Relaxed point defects in TeCdSe4Mg4 (Imm2)

Each is one defect in a periodic cell, named by the atoms that it adds and removes. Nearby atoms may have rearranged, and its site needn't be the most stable one. Unless it was free, the lattice is the bulk crystal's, which may come from another functional.

Mg in place of one Se atom (Cd5Mg21Se19Te5, charge -1, atomic moments summing to 0.3 μB), relaxed in r2SCAN+rVV10:
50
Lattice="-8.5768 0 6.0109 2.1442 10.7499 3.0055 -4.2884 0 -12.0219" pbc="T T T"
Se -6.425 2.179 -9.009
Mg -8.588 2.338 -7.625
Mg -4.284 2.31 -7.552
Cd -4.277 10.683 -7.465
Mg -4.28 6.346 -7.367
Te -8.588 0.036 -6.112
Se -8.546 4.377 -6.052
Te -4.185 0.049 -6.024
Se -4.278 8.468 -5.957
Se -4.252 4.297 -5.895
Mg -10.637 4.208 -4.568
Mg -6.444 8.449 -4.571
Mg -6.439 4.328 -4.538
Mg -2.08 4.41 -4.458
Mg -2.149 8.506 -4.513
Cd -6.409 0.053 -4.384
Se -10.729 2.224 -2.993
Se -6.448 2.321 -2.962
Se -2.131 2.365 -2.991
Se -10.806 6.312 -3.001
Se -6.445 6.41 -3.005
Se -2.068 6.501 -2.914
Mg -4.253 2.362 -1.587
Mg -8.608 6.45 -1.575
Mg -8.589 2.338 -1.546
Mg -4.266 6.488 -1.544
Cd -8.625 10.695 -1.383
Mg 0.023 6.943 -1.318
Cd 0.039 10.374 -0.9
Te -8.683 0.061 -0.061
Se -8.593 4.41 -0.011
Se -4.345 4.397 0.008
Se -8.602 8.448 0.023
Se -4.335 8.521 -0.002
Se 0.001 4.295 0.058
Mg -1.815 8.702 0.691
Cd -6.408 0.022 1.495
Mg -2.235 4.186 1.452
Mg -6.486 4.4 1.48
Mg -0.031 6.501 1.462
Mg -6.436 8.507 1.459
Te -2.104 10.673 2.753
Se -6.43 2.305 2.973
Se -6.492 6.472 3.048
Se -2.061 6.256 3.06
Mg -8.592 2.275 4.406
Mg -4.302 6.478 4.429
Se -4.223 8.518 5.953
Mg -6.737 8.664 6.695
Te -6.425 10.608 8.781

Mg in place of one Te atom (Cd5Mg21Se20Te4, charge +2), relaxed in r2SCAN+rVV10:
50
Lattice="-8.5768 0 6.0109 2.1442 10.7499 3.0055 -4.2884 0 -12.0219" pbc="T T T"
Se -6.348 2.142 -8.834
Mg -4.127 2.883 -7.745
Mg -8.691 2.338 -7.498
Mg -4.239 6.567 -7.528
Mg -6.037 0.051 -7.302
Se -8.54 4.382 -5.999
Te -8.424 0.011 -5.922
Se -4.246 4.55 -5.911
Se -4.176 8.68 -5.798
Mg -10.688 4.359 -4.595
Mg -1.962 8.033 -4.599
Mg -2.071 4.209 -4.516
Mg -6.434 4.305 -4.506
Mg -6.52 8.426 -4.471
Cd -10.786 0.005 -4.225
Se -2.221 2.116 -3.078
Se -6.37 2.209 -3.033
Se -10.63 2.32 -2.988
Se -10.738 6.425 -3.008
Se -6.399 6.375 -2.971
Se -2.104 6.247 -2.901
Cd -0.698 10.701 -1.701
Mg -4.27 2.338 -1.565
Mg -8.563 6.393 -1.585
Mg -8.468 2.279 -1.538
Mg -4.279 6.403 -1.477
Mg 0.064 6.415 -1.491
Cd -3.605 10.712 -1.418
Se -0.064 8.54 -0.073
Se 0.005 4.299 0.024
Se -8.548 4.35 -0.009
Se -8.51 8.441 0.021
Se -4.239 8.499 -0.003
Se -4.249 4.322 0.066
Cd -2.167 0.03 1.36
Mg -2.12 8.368 1.433
Mg -6.421 4.333 1.469
Mg -2.111 4.364 1.46
Mg -6.348 8.451 1.472
Te -2.334 10.723 2.931
Se -6.458 2.279 3.025
Se -6.4 6.394 3.015
Te -6.757 10.742 2.962
Se -2.077 6.369 3.076
Mg -8.652 2.331 4.358
Mg -4.273 6.441 4.46
Cd -4.541 10.748 4.682
Se -4.283 8.468 6.039
Mg -6.492 8.413 7.353
Te -6.316 10.744 8.871

Mg in place of one Te atom (Cd5Mg21Se20Te4, charge +4), loosely relaxed in r2SCAN+rVV10:
50
Lattice="-8.5768 0 6.0109 2.1442 10.7499 3.0055 -4.2884 0 -12.0219" pbc="T T T"
Se -6.434 2.223 -9.161
Mg -4.241 2.637 -8.009
Mg -8.615 2.424 -7.775
Mg -4.242 6.371 -7.569
Cd -4.177 10.701 -7.491
Se -4.254 4.236 -6.087
Se -8.557 4.289 -6.056
Se -4.232 8.469 -6.084
Mg -2.017 8.004 -4.994
Mg -6.459 8.267 -4.769
Mg -6.397 4.239 -4.677
Mg -2.131 4.211 -4.676
Mg -10.691 4.279 -4.662
Cd -7.104 0.028 -4.291
Te -6.407 10.719 -3.461
Se -10.642 2.165 -3.167
Se -6.374 6.311 -3.139
Se -2.126 6.323 -3.133
Se -6.266 2.151 -3.026
Se -2.373 2.22 -2.966
Se -10.724 6.292 -3.041
Mg -4.186 0.033 -2.907
Mg -8.508 6.407 -1.715
Mg -4.26 6.544 -1.711
Mg -0.041 6.526 -1.657
Cd -8.563 10.717 -1.662
Mg -8.565 2.36 -1.618
Mg -4.344 2.604 -1.275
Se -8.443 8.503 -0.184
Te -8.911 0.017 -0.148
Te -4.357 0.032 -0.086
Se -8.581 4.383 -0.097
Se -4.113 8.635 -0.054
Se -0.014 4.52 -0.024
Se -0.258 8.589 -0.007
Se -4.321 4.667 0.071
Mg -2.142 4.349 1.401
Mg -6.516 4.425 1.428
Mg -6.386 8.422 1.393
Cd -6.613 0.017 1.549
Mg -2.19 8.222 1.719
Cd -9.565 0.026 2.506
Se -6.539 2.322 2.902
Se -6.458 6.46 2.988
Se -2.156 6.228 3.151
Mg -8.615 2.553 4.418
Mg -4.364 6.375 4.474
Te -8.616 0.016 5.602
Se -4.386 8.476 5.933
Mg -6.495 8.243 7.4

Mg in place of one Te atom (Cd5Mg21Se20Te4, charge -2), relaxed in r2SCAN+rVV10:
50
Lattice="-8.5768 0 6.0109 2.1442 10.7499 3.0055 -4.2884 0 -12.0219" pbc="T T T"
Cd -6.419 0.008 -10.417
Se -6.3 2.22 -8.898
Mg -4.306 6.427 -7.713
Mg -8.549 2.251 -7.584
Mg -3.981 2.456 -7.462
Mg -5.457 0.039 -6.612
Se -4.383 8.413 -6.184
Se -8.536 4.342 -6.071
Se -4.285 4.566 -5.997
Cd -3.185 0.984 -5.203
Mg -10.67 4.331 -4.64
Mg -6.419 8.475 -4.623
Mg -2.219 8.47 -4.612
Mg -6.421 4.328 -4.542
Mg -2.159 4.353 -4.515
Se -10.603 2.321 -3.095
Se -10.68 6.36 -3.056
Se -6.473 2.329 -2.98
Se -6.423 6.432 -3.035
Se -2.157 6.42 -2.992
Te -6.14 10.734 -3.01
Se -2.128 2.372 -2.935
Mg -4.318 2.34 -1.632
Mg -8.547 6.39 -1.575
Mg -8.548 2.269 -1.53
Mg -4.294 6.421 -1.531
Mg -0.067 6.426 -1.461
Cd -8.452 10.718 -1.337
Cd -3.061 10.446 -0.778
Te -8.984 0.006 0.034
Se -4.305 4.311 0.021
Se 0.004 4.289 0.018
Se -8.589 4.353 0.015
Se -8.592 8.41 -0.011
Se -0.052 8.466 -0.002
Se -4.396 8.269 0.215
Mg -2.153 4.2 1.44
Mg -2.119 8.287 1.437
Mg -6.446 4.324 1.465
Mg -6.548 8.434 1.559
Te -2.231 10.719 2.89
Se -6.398 2.238 2.991
Se -2.188 6.257 2.979
Se -6.499 6.34 3.075
Mg -8.556 2.297 4.405
Mg -4.307 6.423 4.437
Cd -4.507 10.715 4.547
Se -4.311 8.46 6.005
Mg -6.517 8.379 7.361
Te -6.338 10.703 8.908

Mg in place of one Te atom (Cd5Mg21Se20Te4, charge -4), loosely relaxed in r2SCAN+rVV10:
50
Lattice="-8.5768 0 6.0109 2.1442 10.7499 3.0055 -4.2884 0 -12.0219" pbc="T T T"
Cd -6.111 0.213 -9.669
Se -6.458 2.935 -8.951
Te -2.191 10.743 -8.97
Mg -4.297 2.067 -7.593
Mg -8.544 2.371 -7.637
Mg -4.345 6.204 -7.56
Te -8.456 0.013 -6.12
Se -4.252 4.179 -6.005
Se -8.538 4.409 -6
Se -4.254 8.035 -5.85
Mg -10.702 4.334 -4.605
Mg -6.467 8.403 -4.632
Mg -2.191 4.035 -4.47
Mg -6.363 4.304 -4.542
Mg -1.889 8.067 -4.5
Cd -5.234 0.438 -4.357
Mg -3.657 10.267 -4.006
Cd -1.106 10.489 -3.27
Se -10.663 2.325 -3.064
Se -10.756 6.36 -3.015
Se -6.427 6.391 -3.028
Se -2.215 2.045 -2.95
Se -2.123 6.067 -2.904
Se -6.43 2.439 -2.797
Mg -8.568 6.247 -1.623
Mg -8.616 2.214 -1.51
Mg -0.01 6.503 -1.485
Mg -4.279 6.611 -1.546
Mg -4.223 2.415 -1.446
Cd -8.528 10.682 -1.293
Se -8.426 8.26 -0.11
Se -0.034 8.56 -0.052
Se -0.002 4.384 0.002
Se -4.358 4.536 0.021
Se -4.271 8.609 0.03
Se -8.622 4.283 0.06
Te -4.094 0.151 0.166
Mg -2.187 4.732 1.382
Mg -6.363 8.478 1.449
Mg -2.106 8.733 1.4
Mg -6.467 4.344 1.506
Cd -6.494 0.024 1.574
Se -6.435 6.414 3.047
Se -2.151 6.713 3.011
Se -6.504 2.314 3.088
Te -6.711 10.712 3.058
Mg -8.717 2.295 4.479
Mg -4.268 6.482 4.467
Se -4.379 8.483 6.081
Mg -6.592 8.462 7.467

Mg in place of one Te atom (Cd5Mg21Se20Te4, charge +1, atomic moments summing to 0.4 μB), relaxed in r2SCAN+rVV10:
50
Lattice="-8.5768 0 6.0109 2.1442 10.7499 3.0055 -4.2884 0 -12.0219" pbc="T T T"
Se -6.418 2.195 -8.938
Mg -4.121 2.462 -7.64
Mg -8.663 2.324 -7.527
Mg -4.25 6.438 -7.531
Mg -5.968 0.042 -7.403
Te -8.328 0.002 -5.952
Se -8.559 4.369 -6.008
Se -4.259 4.37 -5.976
Se -4.231 8.593 -5.904
Mg -10.708 4.369 -4.588
Mg -1.954 8.338 -4.586
Mg -6.433 4.282 -4.531
Mg -2.099 4.309 -4.516
Mg -6.491 8.434 -4.517
Cd -10.711 0.007 -4.258
Se -6.416 2.238 -2.999
Se -2.184 2.247 -3.021
Se -10.612 2.323 -3.019
Se -10.715 6.405 -2.986
Se -6.397 6.373 -3.015
Se -2.116 6.414 -2.975
Mg -4.289 2.374 -1.579
Mg -8.54 6.374 -1.582
Mg -8.503 2.274 -1.515
Mg -4.281 6.441 -1.51
Mg 0.027 6.436 -1.5
Cd -0.713 10.728 -1.5
Cd -3.501 10.713 -1.34
Se -0.008 4.333 0.021
Se -8.552 4.351 0.01
Se -4.264 4.364 0.041
Se -8.479 8.437 -0.016
Se -4.28 8.474 0.033
Se -0.023 8.489 0.009
Cd -2.191 0.012 1.373
Mg -2.138 8.358 1.434
Mg -6.417 4.34 1.471
Mg -2.132 4.349 1.467
Mg -6.376 8.456 1.499
Cd -6.689 -0.001 1.641
Te -2.336 10.741 2.894
Se -6.451 2.273 3.017
Se -6.42 6.391 3.034
Te -6.82 10.743 3.01
Se -2.102 6.364 3.072
Mg -8.623 2.351 4.389
Mg -4.28 6.436 4.469
Te -8.456 0.005 5.887
Se -4.287 8.479 6.033
Mg -6.459 8.404 7.409

Mg in place of one Te atom (Cd5Mg21Se20Te4, charge +3, atomic moments summing to 0.5 μB), loosely relaxed in r2SCAN+rVV10:
50
Lattice="-8.5768 0 6.0109 2.1442 10.7499 3.0055 -4.2884 0 -12.0219" pbc="T T T"
Se -6.477 2.238 -9.125
Mg -4.271 2.668 -8.009
Mg -8.627 2.319 -7.659
Mg -4.238 6.423 -7.586
Cd -4.165 10.715 -7.454
Se -4.239 4.292 -6.107
Se -4.267 8.477 -6.051
Se -8.57 4.288 -6.042
Mg -2.043 8.011 -4.984
Mg -2.138 4.189 -4.665
Mg -10.739 4.322 -4.693
Mg -6.384 4.265 -4.699
Mg -6.468 8.372 -4.654
Cd -7.721 0.018 -3.504
Se -10.665 2.244 -3.169
Te -6.08 10.72 -3.211
Se -6.18 2.2 -3.076
Se -6.399 6.319 -3.129
Se -2.129 6.307 -3.143
Se -10.752 6.366 -3.108
Mg -4.324 0.022 -2.998
Se -2.374 2.168 -3.022
Mg -8.509 2.499 -1.72
Mg -8.557 6.414 -1.735
Mg -4.261 6.536 -1.727
Cd -8.478 10.745 -1.686
Mg -0.062 6.505 -1.633
Mg -4.322 2.592 -1.309
Te -8.707 0.008 -0.51
Se -8.47 8.472 -0.187
Te -4.328 0.023 -0.107
Se -8.572 4.408 -0.073
Se -0.054 4.441 -0.081
Se -4.035 8.588 -0.089
Se -0.255 8.603 -0.056
Se -4.325 4.652 0.059
Mg -6.339 8.261 1.299
Mg -2.156 4.335 1.396
Mg -6.489 4.386 1.459
Mg -2.167 8.216 1.687
Cd -9.549 0.01 2.184
Se -6.492 2.291 2.925
Se -6.454 6.428 3.026
Se -2.14 6.226 3.135
Mg -8.636 2.431 4.363
Mg -4.329 6.372 4.49
Cd -4.489 10.749 4.535
Te -8.567 0.013 5.72
Se -4.33 8.473 5.944
Mg -6.504 8.364 7.337

Mg in place of one Te atom (Cd5Mg21Se20Te4, charge -1, atomic moments summing to 0.3 μB), relaxed in r2SCAN+rVV10:
50
Lattice="-8.5768 0 6.0109 2.1442 10.7499 3.0055 -4.2884 0 -12.0219" pbc="T T T"
Cd -6.433 0.026 -10.498
Se -6.295 2.168 -8.871
Mg -8.58 2.258 -7.592
Mg -4.255 6.459 -7.619
Mg -3.947 2.454 -7.495
Mg -5.569 0.184 -6.622
Se -8.538 4.337 -6.073
Se -4.312 8.499 -6.081
Se -4.252 4.516 -5.979
Cd -3.2 0.745 -5.243
Mg -10.695 4.347 -4.669
Mg -6.444 8.449 -4.62
Mg -2.158 8.437 -4.602
Mg -6.421 4.31 -4.549
Mg -2.129 4.407 -4.502
Se -10.573 2.341 -3.109
Se -2.191 2.315 -3.071
Se -10.696 6.372 -3.06
Se -6.445 2.297 -2.996
Se -6.419 6.414 -3.033
Se -2.162 6.467 -2.958
Te -6.153 10.717 -3.023
Mg -4.301 2.35 -1.627
Mg -8.561 6.404 -1.593
Mg -8.517 2.292 -1.542
Mg -4.312 6.395 -1.502
Mg -0.048 6.439 -1.44
Cd -8.475 10.748 -1.328
Cd -3.161 10.424 -0.756
Te -8.985 0.027 0.02
Se -4.266 4.295 0.05
Se -0.028 4.272 -0.011
Se -8.578 4.376 0.004
Se -8.59 8.443 -0.007
Se -0.049 8.498 -0.011
Se -4.386 8.236 0.252
Mg -2.122 4.205 1.496
Mg -6.436 4.331 1.456
Mg -2.092 8.258 1.457
Mg -6.544 8.433 1.577
Te -2.258 10.71 2.874
Se -6.423 2.248 2.983
Se -2.129 6.262 3.043
Se -6.5 6.338 3.077
Mg -8.622 2.298 4.334
Mg -4.301 6.417 4.429
Cd -4.51 10.725 4.569
Se -4.309 8.458 5.992
Mg -6.513 8.389 7.356
Te -6.328 10.73 8.883

Mg in place of one Te atom (Cd5Mg21Se20Te4, charge -3, atomic moments summing to 0.4 μB), loosely relaxed in r2SCAN+rVV10:
50
Lattice="-8.5768 0 6.0109 2.1442 10.7499 3.0055 -4.2884 0 -12.0219" pbc="T T T"
Se -6.516 2.55 -9.032
Mg -8.619 2.382 -7.673
Mg -4.39 6.365 -7.735
Mg -4.329 2.219 -7.59
Te -8.467 0.052 -6.145
Se -4.305 4.346 -6.07
Se -8.621 4.42 -6.068
Se -4.35 8.17 -6.016
Cd -3.226 10.663 -5.678
Cd -4.145 1.388 -4.736
Mg -6.478 8.463 -4.662
Mg -2.168 4.211 -4.571
Mg -10.759 4.328 -4.619
Mg -6.464 4.353 -4.59
Mg -2.142 8.252 -4.52
Se -10.771 6.386 -3.084
Se -6.505 6.422 -3.064
Se -10.703 2.316 -3.042
Se -6.394 2.336 -3.041
Se -2.188 6.166 -2.98
Se -2.248 2.26 -2.94
Cd -0.774 9.708 -2.569
Mg -3.667 10.045 -2.481
Mg -8.54 2.274 -1.658
Mg -8.634 6.364 -1.623
Mg -4.351 6.45 -1.601
Mg -0.043 6.455 -1.559
Cd -8.591 10.735 -1.45
Mg -4.369 2.313 -1.443
Se -4.29 8.589 -0.199
Te -8.751 0.017 -0.089
Se -8.583 8.38 -0.095
Se -8.623 4.313 -0.045
Se -0.039 4.345 -0.044
Se -4.418 4.436 0.008
Se -0.038 8.469 -0.018
Te -4.12 0.041 0.071
Mg -6.409 8.518 1.292
Mg -2.202 8.657 1.342
Mg -2.225 4.457 1.374
Cd -6.449 0.03 1.484
Mg -6.529 4.34 1.487
Se -6.481 6.467 2.94
Se -2.257 6.541 2.885
Se -6.559 2.285 3.038
Te 1.899 10.73 3.151
Mg -4.345 6.506 4.413
Mg -8.686 2.198 4.516
Se -4.386 8.522 6.015
Mg -6.535 8.543 7.466

Cd in place of one Se atom (Cd6Mg20Se19Te5, charge +4), relaxed in r2SCAN+rVV10:
50
Lattice="-8.5768 0 6.0109 2.1442 10.7499 3.0055 -4.2884 0 -12.0219" pbc="T T T"
Se -6.418 2.297 -9.043
Mg -8.531 2.293 -7.617
Mg -4.333 2.312 -7.579
Mg -4.262 6.458 -7.386
Cd -4.328 10.736 -7.265
Se -8.508 4.319 -6.066
Te -4.403 0.033 -6.013
Se -4.335 4.349 -6.035
Se -4.159 8.493 -5.967
Cd -2.178 0.682 -4.642
Mg -10.515 4.095 -4.577
Mg -6.432 4.331 -4.557
Mg -2.247 4.499 -4.606
Mg -6.269 8.423 -4.617
Mg -2.054 8.521 -4.534
Cd -10.789 0.089 -4.4
Cd -6.601 0.104 -4.306
Mg -9.671 8.483 -4.063
Te -6.515 10.732 -3.159
Se -10.681 6.33 -3.052
Se -6.49 6.415 -3.062
Se -6.514 2.346 -2.972
Se -2.19 6.505 -2.998
Se -10.732 2.243 -2.907
Se -2.136 2.574 -2.906
Mg -4.368 2.397 -1.644
Mg -4.358 6.49 -1.607
Mg -8.58 2.283 -1.497
Mg -8.396 6.336 -1.398
Te -4.194 0.078 -0.169
Se -4.314 4.424 -0.108
Se -8.674 8.492 -0.116
Se -4.501 8.51 -0.06
Se 0.06 4.325 -0.017
Se -8.623 4.321 0.082
Mg -2.285 4.177 1.331
Mg -6.38 4.328 1.345
Mg -6.626 8.476 1.353
Cd 0.073 6.484 1.452
Cd -6.317 0.143 1.65
Mg -2.963 8.551 1.848
Se -6.372 6.417 2.897
Se -2.083 6.384 2.914
Te 2.019 10.688 2.852
Se -6.379 2.389 3.001
Te -6.397 10.681 3.003
Mg -8.57 5.768 3.86
Mg -8.52 2.101 4.26
Mg -4.441 6.37 4.549
Se -4.055 8.487 5.866

Cd in place of one Se atom (Cd6Mg20Se19Te5, charge -2), loosely relaxed in r2SCAN+rVV10:
50
Lattice="-8.5768 0 6.0109 2.1442 10.7499 3.0055 -4.2884 0 -12.0219" pbc="T T T"
Se -6.395 2.189 -9.015
Mg -4.296 6.882 -8.298
Mg -8.541 2.271 -7.616
Mg -4.271 2.29 -7.503
Se -4.277 4.497 -6.218
Se -4.291 8.458 -6.186
Te -12.646 0.218 -6.013
Se -8.613 4.231 -5.981
Mg -6.344 4.303 -4.712
Mg -2.207 4.333 -4.661
Mg -6.34 8.373 -4.664
Mg -2.262 8.486 -4.617
Mg -10.714 4.243 -4.522
Cd -10.543 0.04 -4.22
Se -6.361 2.303 -3.058
Se -2.095 2.313 -3.075
Se -6.4 6.33 -3.11
Se -2.241 6.41 -3.102
Te -6.335 10.686 -3.114
Te -1.941 10.711 -2.992
Se -10.645 2.296 -2.864
Se -10.42 6.234 -2.948
Mg -4.2 2.283 -1.637
Mg -8.445 2.392 -1.551
Mg -4.318 6.371 -1.619
Mg -8.396 6.367 -1.474
Cd -4.147 10.705 -1.351
Mg -0.507 6.762 -1.152
Cd 0.308 10.242 -0.922
Te -8.558 0.062 -0.1
Se -4.738 8.397 -0.089
Se -4.302 4.32 -0.001
Se 0.012 4.406 0.036
Se -8.668 8.445 0.012
Se -8.476 4.355 0.094
Cd -0.112 8.441 1.099
Mg -2.657 7.751 1.17
Mg -2.145 4.248 1.462
Mg -6.394 4.417 1.588
Mg -6.659 8.416 1.597
Te -2.063 10.511 2.596
Se -6.352 2.239 2.946
Se -2.493 6.142 3.154
Se -6.727 6.438 3.231
Mg -8.545 2.452 4.35
Cd -4.16 10.684 4.496
Cd 0.014 10.748 4.488
Mg -4.555 6.364 4.611
Se -4.228 8.482 6.033
Mg -6.132 8.48 7.776

Cd in place of one Se atom (Cd6Mg20Se19Te5, charge -4), loosely relaxed in r2SCAN+rVV10:
50
Lattice="-8.5768 0 6.0109 2.1442 10.7499 3.0055 -4.2884 0 -12.0219" pbc="T T T"
Cd -6.436 0.18 -10.416
Se -6.424 2.477 -9.089
Mg -4.383 6.839 -8.229
Mg -4.322 2.326 -7.575
Mg -8.509 2.435 -7.592
Se -4.372 4.486 -6.183
Se -4.256 8.539 -6.166
Te -8.499 0.065 -6.122
Se -8.674 4.329 -5.875
Mg -2.24 4.27 -4.726
Mg -10.952 4.735 -4.654
Mg -2.145 8.493 -4.69
Mg -6.407 4.389 -4.619
Mg -6.277 8.457 -4.607
Cd -6.28 0.065 -4.414
Cd -10.7 0.205 -4.348
Se -2.229 2.204 -3.213
Se -2.164 6.365 -3.231
Te -1.963 10.724 -3.072
Se -6.434 2.347 -2.997
Se -10.735 2.458 -2.996
Se -6.254 6.435 -3.001
Se -10.376 6.238 -2.607
Mg -4.205 2.381 -1.655
Mg -8.602 2.272 -1.556
Mg -0.127 6.125 -1.583
Mg -4.088 6.516 -1.532
Mg -8.253 6.389 -1.353
Cd 0.069 9.616 -0.497
Te -4.324 0.028 -0.167
Se -0.068 3.866 -0.132
Se -4.211 4.403 -0.056
Se -8.51 8.575 -0.014
Se -4.401 8.555 0.015
Te -8.76 0.011 0.09
Se -8.465 4.256 0.079
Cd 0.033 7.207 0.803
Mg -1.991 4.849 1.324
Mg -6.307 4.283 1.443
Mg -2.297 8.229 1.522
Mg -6.473 8.528 1.524
Cd -6.448 0.014 1.597
Se -6.584 6.357 2.883
Se -6.375 2.28 3.028
Se -2.684 6.376 3.321
Mg -8.693 2.04 4.194
Mg -4.816 6.481 4.769
Se -4.171 8.569 6.142
Mg -6.233 8.132 7.646
Te -6.375 10.612 8.918

Cd in place of one Se atom (Cd6Mg20Se19Te5, charge +3, atomic moments summing to 0.4 μB), relaxed in r2SCAN+rVV10:
50
Lattice="-8.5768 0 6.0109 2.1442 10.7499 3.0055 -4.2884 0 -12.0219" pbc="T T T"
Se -6.429 2.265 -9.019
Mg -8.553 2.304 -7.599
Mg -4.323 2.319 -7.575
Mg -4.27 6.41 -7.444
Cd -4.309 10.709 -7.274
Te -4.385 0.008 -6.038
Se -8.535 4.334 -6.047
Se -4.305 4.337 -6.005
Se -4.203 8.447 -5.976
Cd -2.163 0.636 -4.646
Mg -10.588 4.15 -4.569
Mg -6.434 4.315 -4.564
Mg -2.192 4.465 -4.573
Mg -6.312 8.404 -4.577
Mg -2.084 8.479 -4.557
Cd -10.766 0.035 -4.38
Cd -6.565 0.078 -4.305
Mg -9.98 8.471 -4.255
Se -10.745 6.328 -3.066
Te -6.487 10.734 -3.135
Se -6.49 2.325 -2.97
Se -6.473 6.379 -3.039
Se -2.179 6.482 -2.976
Se -10.736 2.237 -2.933
Se -2.146 2.515 -2.904
Mg -4.357 2.383 -1.605
Mg -4.353 6.436 -1.584
Mg -8.588 2.294 -1.528
Mg -8.499 6.361 -1.493
Te -4.211 0.045 -0.149
Se -8.643 8.463 -0.073
Se -4.453 8.481 -0.054
Se -8.624 4.337 0.03
Se 0.043 4.345 0.034
Se -4.312 4.393 -0.041
Cd 0.056 6.915 1.182
Mg -2.232 4.188 1.379
Mg -6.43 4.319 1.379
Mg -6.57 8.424 1.378
Cd -6.343 0.09 1.659
Mg -2.724 8.486 1.702
Se -2.061 6.335 2.931
Se -6.378 6.393 2.946
Te 2.056 10.748 2.866
Se -6.396 2.344 3.001
Te -6.394 10.684 2.962
Mg -8.557 6.053 4.114
Mg -8.521 2.257 4.352
Mg -4.315 6.362 4.467
Se -4.082 8.459 5.887

Cd in place of one Se atom (Cd6Mg20Se19Te5, charge -1, atomic moments summing to 0.3 μB), loosely relaxed in r2SCAN+rVV10:
50
Lattice="-8.5768 0 6.0109 2.1442 10.7499 3.0055 -4.2884 0 -12.0219" pbc="T T T"
Se -6.44 2.108 -8.992
Mg -4.315 6.44 -7.656
Mg -8.58 2.239 -7.573
Mg -4.301 2.242 -7.532
Cd -4.252 10.659 -7.498
Se -4.299 4.379 -6.086
Se -8.626 4.265 -5.989
Se -4.268 8.439 -6.031
Te -4.065 0.031 -5.918
Mg -6.425 4.291 -4.628
Mg -2.163 4.487 -4.627
Mg -6.371 8.401 -4.579
Mg -10.733 4.318 -4.5
Mg -2.207 8.551 -4.493
Cd -10.613 0.034 -4.229
Cd -1.696 0.189 -4.02
Se -6.501 6.336 -3.067
Te -10.542 10.746 -3.072
Se -6.364 2.293 -3.021
Se -10.695 6.42 -3.022
Se -2.269 6.473 -3.001
Te -6.336 10.694 -3.026
Se -10.691 2.321 -2.897
Se -2.067 2.613 -2.937
Mg -4.22 2.275 -1.599
Mg -8.488 2.422 -1.587
Mg -4.404 6.338 -1.578
Mg -8.592 6.469 -1.55
Cd -4.142 10.662 -1.27
Mg -0.342 6.377 -1.232
Te -8.461 0.084 -0.184
Se -4.33 4.295 0.047
Se -8.545 4.427 0.014
Se -4.654 8.342 -0.001
Se -0.008 4.208 0.1
Se -8.678 8.463 0.06
Cd -0.161 8.707 0.218
Mg -2.491 7.856 1.207
Mg -2.174 4.148 1.491
Mg -6.463 4.368 1.546
Mg -6.649 8.386 1.605
Te -1.953 10.463 2.55
Se -6.361 2.199 2.933
Se -2.288 6.163 3.096
Se -6.669 6.374 3.213
Mg -8.492 2.296 4.409
Cd -4.058 10.69 4.426
Mg -4.431 6.35 4.521
Se -4.128 8.469 5.928
Mg -6.248 8.463 7.355

Cd in place of one Se atom (Cd6Mg20Se19Te5, charge -3, atomic moments summing to 0.3 μB), loosely relaxed in r2SCAN+rVV10:
50
Lattice="-8.5768 0 6.0109 2.1442 10.7499 3.0055 -4.2884 0 -12.0219" pbc="T T T"
Cd -6.447 0.137 -10.437
Se -6.421 2.444 -9.104
Mg -4.36 6.602 -7.873
Mg -4.325 2.314 -7.587
Mg -8.516 2.43 -7.607
Te -8.512 0.086 -6.111
Se -4.361 4.46 -6.145
Se -4.246 8.542 -6.109
Te -4.125 0.011 -6.046
Se -8.665 4.345 -5.897
Mg -2.214 4.266 -4.682
Mg -6.428 4.386 -4.593
Mg -10.902 4.639 -4.608
Mg -6.281 8.478 -4.572
Mg -2.147 8.523 -4.632
Cd -6.305 0.078 -4.388
Cd -10.726 0.17 -4.368
Se -2.212 2.208 -3.186
Se -2.198 6.378 -3.194
Se -10.745 2.435 -3.008
Se -6.429 2.359 -2.98
Se -6.327 6.435 -3.001
Se -10.452 6.273 -2.638
Mg -0.13 6.151 -1.654
Mg -8.601 2.297 -1.561
Mg -4.2 2.369 -1.641
Mg -4.173 6.495 -1.543
Mg -8.326 6.413 -1.348
Cd 0.008 9.709 -0.611
Se -0.029 3.97 -0.154
Se -4.218 4.401 -0.043
Se -4.453 8.539 -0.007
Se -8.546 8.58 0.007
Te -8.755 0.05 0.067
Se -8.482 4.288 0.081
Cd 0.061 7.261 0.757
Mg -2.009 4.727 1.346
Mg -2.336 8.201 1.43
Cd -6.432 0.032 1.54
Mg -6.322 4.309 1.451
Mg -6.495 8.554 1.531
Te -2.159 10.725 2.788
Se -6.538 6.389 2.928
Se -6.365 2.281 3.001
Se -2.539 6.357 3.294
Mg -8.662 2.081 4.199
Mg -4.667 6.479 4.715
Se -4.117 8.577 6.084
Mg -6.166 8.158 7.565
Te -6.396 10.619 8.878
